Relaxed structures: Fr2TaCl6

Films of Fr2TaCl6 with (111) faces were cut to different thicknesses. Each has the bulk's composition, and bare surfaces. Indices refer to the conventional cell of the ordered crystal (Fm-3m). The in-plane lattice was held at the bulk's, and all atoms relaxed.

Fr2TaCl6 (Fm-3m), relaxed in PBEsol:
{"group": "Fm-3m", "cell": {"a": 10.382}, "sites": [["Cl", "24e", 0, 0, 0.2311], ["Fr", "8c", 0.25, 0.25, 0.25], ["Ta", "4a", 0, 0, 0]]}

Fr2TaCl6 (Fm-3m), relaxed in r2SCAN+SOC:
{"group": "Fm-3m", "cell": {"a": 10.56}, "sites": [["Cl", "24e", 0, 0, 0.2287], ["Fr", "8c", 0.25, 0.25, 0.25], ["Ta", "4a", 0, 0, 0]]}

The (111) surface of Fr2TaCl6 (Fm-3m), 6.0 Å film, relaxed in r2SCAN:
9
Lattice="7.461 0 0 -3.7305 6.4614 0 0 0 15.9987" pbc="T T F"
Fr 0 0 6.57
Cl 3.73 0.176 6.612
Cl 2.018 3.143 6.612
Cl 5.443 3.143 6.612
Ta 3.73 2.154 7.999
Cl 2.018 1.165 9.387
Cl 5.443 1.165 9.387
Cl 3.73 4.131 9.387
Fr 0 4.308 9.429

The (111) surface of Fr2TaCl6 (Fm-3m), 6.0 Å film, relaxed in PBEsol:
9
Lattice="7.3427 0 0 -3.6714 6.359 0 0 0 15.9987" pbc="T T F"
Fr 0 0 6.614
Cl 3.671 0.153 6.621
Cl 1.968 3.103 6.621
Cl 5.374 3.103 6.621
Ta 3.671 2.12 7.999
Cl 1.968 1.136 9.378
Cl 5.374 1.136 9.378
Cl 3.671 4.086 9.378
Fr 0 4.239 9.384

The (111) surface of Fr2TaCl6 (Fm-3m), 6.0 Å film, relaxed in r2SCAN+SOC:
9
Lattice="7.4662 0 0 -3.7331 6.4659 0 0 0 15.9987" pbc="T T F"
Fr 0 0 6.577
Cl 3.733 0.177 6.61
Cl 2.02 3.144 6.61
Cl 5.446 3.144 6.61
Ta 3.733 2.155 7.999
Cl 2.02 1.166 9.389
Cl 5.446 1.166 9.389
Cl 3.733 4.133 9.389
Fr 0 4.311 9.422

The (111) surface of Fr2TaCl6 (Fm-3m), 12.0 Å film, relaxed in r2SCAN:
18
Lattice="7.461 0 0 -3.7305 6.4614 0 0 0 21.9961" pbc="T T F"
Fr 0 0 6.531
Cl 3.73 0.172 6.554
Cl 2.015 3.144 6.554
Cl 5.446 3.144 6.554
Ta 3.73 2.154 7.921
Cl 2.028 1.171 9.336
Cl 5.433 1.171 9.336
Cl 3.73 4.12 9.336
Fr 0 4.308 9.481
Fr 3.73 2.154 12.515
Cl 0 2.341 12.66
Cl -1.703 5.291 12.66
Cl 1.703 5.291 12.66
Ta 0 4.308 14.075
Cl -1.716 3.317 15.442
Cl 1.716 3.317 15.442
Cl 0 6.289 15.442
Fr 0 0 15.465

The (111) surface of Fr2TaCl6 (Fm-3m), 12.0 Å film, relaxed in PBEsol:
18
Lattice="7.3427 0 0 -3.6714 6.359 0 0 0 21.9961" pbc="T T F"
Fr 0 0 6.621
Cl 3.671 0.148 6.613
Cl 1.964 3.105 6.613
Cl 5.379 3.105 6.613
Ta 3.671 2.12 7.967
Cl 1.978 1.142 9.376
Cl 5.364 1.142 9.376
Cl 3.671 4.074 9.376
Fr 0 4.239 9.507
Fr 3.671 2.12 12.489
Cl 0 2.285 12.621
Cl -1.693 5.217 12.621
Cl 1.693 5.217 12.621
Ta 0 4.239 14.029
Fr 0 0 15.375
Cl -1.707 3.254 15.383
Cl 1.707 3.254 15.383
Cl 0 6.211 15.383

The (111) surface of Fr2TaCl6 (Fm-3m), 12.0 Å film, relaxed in r2SCAN+SOC:
18
Lattice="7.4662 0 0 -3.7331 6.4659 0 0 0 21.9961" pbc="T T F"
Fr 0 0 6.537
Cl 3.733 0.173 6.551
Cl 2.016 3.146 6.551
Cl 5.45 3.146 6.551
Ta 3.733 2.155 7.917
Cl 2.029 1.172 9.335
Cl 5.437 1.172 9.335
Cl 3.733 4.123 9.335
Fr 0 4.311 9.481
Fr 3.733 2.155 12.515
Cl 0 2.343 12.661
Cl -1.704 5.294 12.661
Cl 1.704 5.294 12.661
Ta 0 4.311 14.079
Cl -1.717 3.32 15.445
Cl 1.717 3.32 15.445
Cl 0 6.293 15.445
Fr 0 0 15.459

The (111) surface of Fr2TaCl6 (Fm-3m), 18.0 Å film, relaxed in r2SCAN:
27
Lattice="7.461 0 0 -3.7305 6.4614 0 0 0 27.9935" pbc="T T F"
Fr 0 0 6.484
Cl 3.73 0.173 6.507
Cl 2.015 3.144 6.507
Cl 5.446 3.144 6.507
Ta 3.73 2.154 7.875
Cl 2.028 1.171 9.289
Cl 5.433 1.171 9.289
Cl 3.73 4.12 9.289
Fr 0 4.308 9.432
Fr 3.73 2.154 12.476
Cl 0 2.336 12.603
Cl -1.707 5.293 12.603
Cl 1.707 5.293 12.603
Ta 0 4.308 13.997
Cl -1.707 3.322 15.39
Cl 1.707 3.322 15.39
Cl 0 6.279 15.39
Fr 0 0 15.518
Fr 0 4.308 18.561
Cl 1.703 0.983 18.704
Cl 5.758 0.983 18.704
Cl 3.73 4.495 18.704
Ta 0 0 20.119
Cl 0 1.981 21.486
Fr 3.73 2.154 21.509
Cl -2.015 5.471 21.486
Cl 2.015 5.471 21.486

The (111) surface of Fr2TaCl6 (Fm-3m), 18.0 Å film, relaxed in PBEsol:
27
Lattice="7.3427 0 0 -3.6714 6.359 0 0 0 27.9935" pbc="T T F"
Fr 0 0 6.623
Cl 3.671 0.148 6.611
Cl 1.964 3.105 6.611
Cl 5.379 3.105 6.611
Ta 3.671 2.12 7.969
Cl 1.981 1.143 9.375
Cl 5.362 1.143 9.375
Cl 3.671 4.072 9.375
Fr 0 4.239 9.507
Fr 3.671 2.12 12.496
Cl 0 2.28 12.612
Cl -1.697 5.219 12.612
Cl 1.697 5.219 12.612
Ta 0 4.239 13.997
Cl -1.697 3.26 15.382
Cl 1.697 3.26 15.382
Cl 0 6.199 15.382
Fr 0 0 15.497
Fr 0 4.239 18.486
Cl 1.691 0.976 18.618
Cl 5.652 0.976 18.618
Cl 3.671 4.407 18.618
Ta 0 0 20.025
Cl 0 1.972 21.382
Fr 3.671 2.12 21.371
Cl -1.964 5.373 21.382
Cl 1.964 5.373 21.382

The (111) surface of Fr2TaCl6 (Fm-3m), 18.0 Å film, relaxed in r2SCAN+SOC:
27
Lattice="7.4662 0 0 -3.7331 6.4659 0 0 0 27.9935" pbc="T T F"
Fr 0 0 6.489
Cl 3.733 0.174 6.502
Cl 2.017 3.146 6.502
Cl 5.449 3.146 6.502
Ta 3.733 2.155 7.869
Cl 2.029 1.172 9.286
Cl 5.437 1.172 9.286
Cl 3.733 4.122 9.286
Fr 0 4.311 9.431
Fr 3.733 2.155 12.473
Cl 0 2.338 12.602
Cl -1.708 5.297 12.602
Cl 1.708 5.297 12.602
Ta 0 4.311 13.997
Cl -1.708 3.324 15.391
Cl 1.708 3.324 15.391
Cl 0 6.283 15.391
Fr 0 0 15.52
Fr 0 4.311 18.563
Cl 1.704 0.984 18.707
Cl 5.763 0.984 18.707
Cl 3.733 4.499 18.707
Ta 0 0 20.124
Cl 0 1.982 21.491
Fr 3.733 2.155 21.505
Cl -2.017 5.475 21.491
Cl 2.017 5.475 21.491
